Relaxed surfaces of MgZnSeS (P3m1)

Miller indices refer to the conventional cell with roughly a = 4.1 Å, c = 6.6 Å. A slab's termination, or an adsorbate's site, needn't be the most stable one. Unless it was free, the lattice is the bulk crystal's, which may come from another functional.

A (10-10) slab (4 Mg, 4 S, 4 Se and 4 Zn atoms), relaxed in r2SCAN+rVV10 with the first 8 atoms held:
16
Lattice="4.0015 0 0 0 6.5057 0 0 0 25.8713" pbc="T T F"
Se 2.001 3.919 10.625
Mg 2.001 6.502 10.625
S 0 0.755 11.781
Zn 0 3.086 11.781
Se 0 3.919 14.091
Mg 0 6.502 14.091
S 2.001 0.755 15.246
Zn 2.001 3.086 15.246
Se 0 3.738 6.988
Mg 0 6.121 7.598
Zn 2.001 3.147 8.243
S 2.001 0.732 8.3
Mg 2.001 0.049 17.63
Se 2.001 3.934 17.561
Zn 0 2.744 18.159
S 0 0.656 18.809

A (11-20) slab (7 Mg, 7 S, 7 Se and 7 Zn atoms), relaxed in r2SCAN+rVV10:
28
Lattice="6.5057 0 0 0 6.9308 0 0 0 26.3244" pbc="T T F"
Se 3.852 0.128 6.983
S 0.769 4.533 7.065
Mg 6.256 6.617 7.508
Zn 2.882 4.999 7.63
Zn 3.143 1.138 9.074
Mg 0.066 3.442 9.088
S 0.787 1.117 9.154
Se 3.966 3.474 9.164
Se 3.961 0.012 11.139
S 0.797 4.601 11.138
Zn 3.134 4.622 11.178
Mg 0.047 6.92 11.184
S 0.815 1.157 13.162
Zn 3.15 1.15 13.162
Mg 0.055 3.469 13.162
Se 3.975 3.466 13.162
Zn 3.134 4.622 15.147
Mg 0.047 6.92 15.14
Se 3.961 0.012 15.186
S 0.797 4.601 15.186
S 0.787 1.117 17.17
Mg 0.066 3.442 17.236
Se 3.966 3.474 17.16
Zn 3.143 1.138 17.25
Zn 2.882 4.999 18.694
Mg 6.256 6.617 18.817
Se 3.852 0.128 19.341
S 0.769 4.533 19.26
